Relaxed surfaces of PbBi4Ta2O11Te (Pmc21)

Miller indices refer to the conventional cell with roughly a = 19.1 Å, b = 5.5 Å, c = 5.6 Å. A slab's termination, or an adsorbate's site, needn't be the most stable one. Unless it was free, the lattice is the bulk crystal's, which may come from another functional.

A (100) slab (16 Bi, 44 O, 4 Pb, 8 Ta and 4 Te atoms), relaxed in r2SCAN:
76
Lattice="7.9238 0 0 0.0427 7.9237 0 0 0 33.9231" pbc="T T F"
Te 4.661 2.879 7.519
Te 4.714 6.83 7.503
Bi 3.236 0.85 9.192
Bi 3.21 4.862 9.195
Bi 6.786 0.903 9.491
Bi 6.882 4.861 9.502
O 7.014 2.877 10.499
O 0.831 0.873 10.629
O 4.904 0.964 10.621
O 4.964 4.875 10.594
O 6.94 6.866 10.561
O 2.875 2.949 10.702
O 0.779 4.896 10.725
O 2.935 6.783 10.782
Bi 0.879 2.764 11.787
Bi 0.882 6.835 11.788
Bi 4.52 2.717 12.042
Bi 4.71 6.506 12.05
O 7.152 1.021 12.942
O 3.055 1.379 12.983
O 3.497 4.89 13.002
O 6.732 5.213 12.975
Ta 6.997 1.064 14.748
O 3.244 7.046 14.747
Ta 6.986 5.037 14.773
O 1.121 5.17 14.777
Ta 3.029 1.022 14.873
O 5.076 1.248 14.88
O 7.175 3.096 14.917
Ta 3.033 4.993 14.889
O 1.107 1.06 15.102
O 3.039 3.098 15.129
O 7.037 7.061 15.135
O 5.103 5.022 15.237
O 3.287 1.033 16.894
Pb 0.949 2.943 16.942
Pb 4.945 2.917 16.928
O 3.017 5.286 16.889
O 6.957 1.324 17.034
O 7.27 4.995 17.03
Pb 1.004 6.879 16.996
Pb 4.932 6.905 16.981
O 1.119 1.06 18.686
O 3.054 3.099 18.789
O 5.09 5.022 18.821
O 7.022 7.059 18.794
Ta 6.973 1.031 19.034
O 1.135 5.209 19.043
O 3.235 7.058 19.006
Ta 3.002 1.075 19.15
O 5.062 1.208 19.147
Ta 7.012 4.984 19.05
O 7.184 3.084 19.176
Ta 3.056 5.026 19.175
O 7.437 0.928 20.921
O 2.749 1.251 20.949
O 7.039 5.34 20.94
O 3.212 4.983 20.982
Bi 0.726 2.544 21.873
Bi 0.579 6.679 21.881
Bi 4.822 2.873 22.135
Bi 4.862 6.726 22.136
O 6.875 2.821 23.141
O 4.72 0.934 23.198
O 6.859 6.911 23.221
O 0.98 0.913 23.329
O 4.814 4.835 23.294
O 0.964 4.926 23.302
O 2.957 2.904 23.362
O 3.073 6.839 23.425
Bi 2.898 0.899 24.422
Bi 2.846 4.865 24.432
Bi 7.151 0.9 24.728
Bi 7.219 4.812 24.731
Te 0.731 2.868 26.42
Te 0.721 6.841 26.404
